Relaxed structures from a DFT study of these cases:
- Nb (Im-3m)
- pseudomorphic Nb on V(100)

They can include metastable forms and reference structures, such as a clean host or a free molecule. Learned potentials proposed many of the starting structures, and made any amorphous part.

Whole layers (NbV10, net moment 0.7 μB), relaxed in r2SCAN+rVV10 with the first 2 atoms held:
11
Lattice="2.9752 0 0 0 2.9752 0 0 0 35.4" pbc="T T F"
V 0 0 2
V 1.488 1.488 3.488
V 2.974 0 4.963
V 1.483 1.488 6.476
V 2.958 0 7.95
V 1.446 1.488 9.44
V 2.908 0 10.921
V 1.411 1.488 12.409
V 2.923 0 13.925
V 1.505 1.488 15.373
Nb 0.192 0 17.024

Whole layers (NbV10), relaxed in PBEsol with the first 2 atoms held:
11
Lattice="2.9587 0 0 0 2.9587 0 0 0 35.2035" pbc="T T F"
V 0 0 1.989
V 1.479 1.479 3.468
V 0 2.958 4.904
V 1.482 1.477 6.426
V 0.002 2.957 7.889
V 1.474 1.484 9.37
V 2.942 0.015 10.848
V 1.459 1.499 12.322
V 2.956 0.002 13.835
V 1.524 1.433 15.271
Nb 0.16 2.796 16.909

Whole layers (NbV10), relaxed in rev-vdW-DF2 with the first 2 atoms held:
11
Lattice="2.976 0 0 0 2.976 0 0 0 35.4096" pbc="T T F"
V 0 0 2
V 1.488 1.488 3.489
V 2.974 0 4.935
V 1.483 1.488 6.465
V 2.96 0 7.936
V 1.454 1.488 9.425
V 2.92 0 10.912
V 1.425 1.488 12.393
V 2.939 0 13.916
V 1.52 1.488 15.361
Nb 0.192 0 17.011

Whole layers (NbV10, net moment 0.5 μB), relaxed in RPBE with the first 2 atoms held:
11
Lattice="3.0213 0 0 0 3.0213 0 0 0 35.9483" pbc="T T F"
V 0 0 2.031
V 1.511 1.511 3.542
V 0 0 5.019
V 1.511 1.508 6.563
V 3.021 3.019 8.058
V 1.504 1.513 9.572
V 3.005 0.01 11.081
V 1.49 1.525 12.585
V 3.012 0.003 14.13
V 1.541 1.475 15.601
Nb 0.141 2.878 17.246

Whole layers (Nb2V10, net moment 0.6 μB), relaxed in r2SCAN+rVV10 with the first 2 atoms held:
12
Lattice="2.9752 0 0 0 2.9752 0 0 0 35.4" pbc="T T F"
V 0 0 2
V 1.488 1.488 3.488
V 2.974 0 4.963
V 1.486 1.488 6.476
V 2.962 0 7.948
V 1.446 1.488 9.44
V 2.896 0 10.919
V 1.381 1.488 12.407
V 2.887 0 13.914
V 1.51 1.488 15.344
Nb 0.249 0 17.074
Nb 2.062 1.488 19.021

Whole layers (Nb2V10, net moment 0.5 μB), relaxed in r2SCAN+rVV10 with the first 2 atoms held:
12
Lattice="2.9752 0 0 0 2.9752 0 0 0 35.4" pbc="T T F"
V 0 0 2
V 1.488 1.488 3.488
V 2.974 0 4.964
V 1.484 1.488 6.478
V 2.96 2.968 7.952
V 1.45 1.459 9.443
V 2.911 2.921 10.923
V 1.41 1.42 12.414
V 2.921 2.934 13.914
V 1.524 1.544 15.346
Nb 0.228 0.26 17.089
Nb 1.986 2.029 19.028

Whole layers (Nb2V10), relaxed in PBEsol with the first 2 atoms held:
12
Lattice="2.9587 0 0 0 2.9587 0 0 0 35.2035" pbc="T T F"
V 0 0 1.989
V 1.479 1.479 3.468
V 0.001 0 4.904
V 1.483 1.483 6.425
V 0.005 0.006 7.888
V 1.478 1.478 9.368
V 2.941 2.941 10.843
V 1.452 1.451 12.323
V 2.951 2.95 13.813
V 1.553 1.551 15.239
Nb 0.261 0.259 16.972
Nb 2.01 2.008 18.887

Whole layers (Nb2V10), relaxed in rev-vdW-DF2 with the first 2 atoms held:
12
Lattice="2.976 0 0 0 2.976 0 0 0 35.4096" pbc="T T F"
V 0 0 2
V 1.488 1.488 3.489
V 0 2.974 4.934
V 1.489 1.482 6.464
V 2.975 2.962 7.934
V 1.476 1.456 9.424
V 2.943 2.917 10.907
V 1.443 1.413 12.396
V 2.956 2.923 13.896
V 1.554 1.523 15.33
Nb 0.253 0.225 17.078
Nb 2.013 1.989 19.014

Whole layers (Nb2V10, net moment 0.5 μB), relaxed in RPBE with the first 2 atoms held:
12
Lattice="3.0213 0 0 0 3.0213 0 0 0 35.9483" pbc="T T F"
V 0 0 2.031
V 1.511 1.511 3.542
V 3.019 0 5.018
V 1.508 1.513 6.562
V 3.015 0.003 8.057
V 1.496 1.509 9.571
V 2.992 3.007 11.075
V 1.47 1.488 12.587
V 2.99 3.009 14.11
V 1.54 1.561 15.569
Nb 0.189 0.211 17.322
Nb 1.961 1.984 19.241

Whole layers (Nb3V10, net moment 0.5 μB), relaxed in r2SCAN+rVV10 with the first 2 atoms held:
13
Lattice="2.9752 0 0 0 2.9752 0 0 0 35.4" pbc="T T F"
V 0 0 2
V 1.488 1.488 3.488
V 0.004 0 4.964
V 1.497 1.488 6.478
V 0.004 0 7.95
V 1.462 1.488 9.441
V 2.899 0 10.927
V 1.362 1.488 12.407
V 2.847 0 13.92
V 1.446 1.488 15.351
Nb 0.195 0 17.057
Nb 1.984 1.488 19.094
Nb 0.882 0 21.04

Whole layers (Nb3V10, net moment 0.5 μB), relaxed in r2SCAN+rVV10 with the first 2 atoms held:
13
Lattice="2.9752 0 0 0 2.9752 0 0 0 35.4" pbc="T T F"
V 0 0 2
V 1.488 1.488 3.488
V 2.973 2.973 4.963
V 1.481 1.48 6.477
V 2.956 2.954 7.951
V 1.444 1.44 9.441
V 2.897 2.891 10.924
V 1.382 1.375 12.409
V 2.88 2.872 13.918
V 1.47 1.461 15.347
Nb 0.16 0.149 17.066
Nb 1.899 1.887 19.134
Nb 0.741 0.727 21.068

Whole layers (Nb3V10), relaxed in PBEsol with the first 2 atoms held:
13
Lattice="2.9587 0 0 0 2.9587 0 0 0 35.2035" pbc="T T F"
V 0 0 1.989
V 1.479 1.479 3.468
V 2.958 0 4.904
V 1.477 1.482 6.426
V 2.954 0.006 7.888
V 1.467 1.483 9.37
V 2.929 2.947 10.849
V 1.432 1.451 12.321
V 2.922 2.939 13.826
V 1.508 1.523 15.247
Nb 0.182 0.194 16.95
Nb 1.904 1.914 19
Nb 0.742 0.752 20.914

Whole layers (Nb3V10), relaxed in rev-vdW-DF2 with the first 2 atoms held:
13
Lattice="2.976 0 0 0 2.976 0 0 0 35.4096" pbc="T T F"
V 0 0 2.001
V 1.488 1.488 3.489
V 0.001 2.975 4.934
V 1.489 1.485 6.465
V 0.001 2.968 7.934
V 1.481 1.469 9.424
V 2.947 2.933 10.911
V 1.439 1.423 12.392
V 2.938 2.923 13.906
V 1.52 1.506 15.334
Nb 0.19 0.176 17.052
Nb 1.921 1.909 19.127
Nb 0.758 0.746 21.06

Whole layers (Nb3V10, net moment 0.5 μB), relaxed in RPBE with the first 2 atoms held:
13
Lattice="3.0213 0 0 0 3.0213 0 0 0 35.9483" pbc="T T F"
V 0 0 2.031
V 1.511 1.511 3.542
V 0 3.019 5.018
V 1.512 1.506 6.563
V 0.002 3.013 8.058
V 1.508 1.494 9.572
V 3.005 2.989 11.081
V 1.478 1.461 12.585
V 2.992 2.975 14.12
V 1.532 1.515 15.575
Nb 0.161 0.145 17.3
Nb 1.899 1.883 19.357
Nb 0.705 0.69 21.271

Whole layers (NbV10, net moment 1.3 μB), relaxed in PBEsol with the first 2 atoms held:
11
Lattice="2.9587 0 0 0 2.9587 0 0 0 35.2035" pbc="T T F"
V 0 0 1.989
V 1.479 1.479 3.468
V 0 0 4.903
V 1.48 1.479 6.425
V 0.001 0 7.886
V 1.48 1.479 9.363
V 0.001 0 10.849
V 1.48 1.479 12.321
V 2.958 0 13.798
Nb 1.478 1.479 15.461
V 2.955 0 17.029

Whole layers (NbV10), relaxed in PBEsol with the first 2 atoms held:
11
Lattice="2.9587 0 0 0 2.9587 0 0 0 35.2035" pbc="T T F"
V 0 0 1.989
V 1.479 1.479 3.468
V 2.958 2.958 4.903
V 1.475 1.473 6.425
V 2.944 2.941 7.887
V 1.449 1.443 9.356
V 2.917 2.908 10.851
V 1.448 1.438 12.324
V 0.032 0.023 13.767
Nb 1.667 1.658 15.485
V 0.445 0.436 17.08

Whole layers (NbV10, net moment 1.4 μB), relaxed in rev-vdW-DF2 with the first 2 atoms held:
11
Lattice="2.976 0 0 0 2.976 0 0 0 35.4096" pbc="T T F"
V 0 0 2
V 1.488 1.488 3.489
V 0 0 4.934
V 1.489 1.488 6.464
V 0.001 0 7.935
V 1.49 1.488 9.418
V 0.002 0 10.912
V 1.49 1.488 12.397
V 0.001 0 13.876
Nb 1.488 1.488 15.559
V 2.973 0 17.154

Whole layers (NbV10), relaxed in rev-vdW-DF2 with the first 2 atoms held:
11
Lattice="2.976 0 0 0 2.976 0 0 0 35.4096" pbc="T T F"
V 0 0 2
V 1.488 1.488 3.489
V 2.975 2.975 4.933
V 1.479 1.482 6.464
V 2.951 2.956 7.934
V 1.442 1.448 9.411
V 2.916 2.923 10.914
V 1.442 1.45 12.398
V 0.025 0.034 13.846
Nb 1.672 1.681 15.586
V 0.447 0.456 17.205

Whole layers (NbV10, net moment 2.1 μB), relaxed in RPBE with the first 2 atoms held:
11
Lattice="3.0213 0 0 0 3.0213 0 0 0 35.9483" pbc="T T F"
V 0 0 2.031
V 1.511 1.511 3.542
V 3.02 0 5.018
V 1.508 1.511 6.561
V 3.015 0 8.058
V 1.5 1.51 9.565
V 3.008 0 11.08
V 1.496 1.51 12.59
V 3.005 0 14.084
Nb 1.493 1.51 15.794
V 3.002 0 17.42

Whole layers (NbV10, net moment 2.9 μB), relaxed in r2SCAN+rVV10 with the first 2 atoms held:
11
Lattice="2.9752 0 0 0 2.9752 0 0 0 35.4" pbc="T T F"
V 0 0 2
V 1.488 1.488 3.488
V 0.001 0.001 4.963
V 1.494 1.492 6.474
V 0.013 0.008 7.952
V 1.506 1.498 9.432
V 0.022 0.012 10.92
V 1.51 1.499 12.428
V 0.021 0.01 13.868
Nb 1.507 1.496 15.593
V 0.018 0.007 17.342
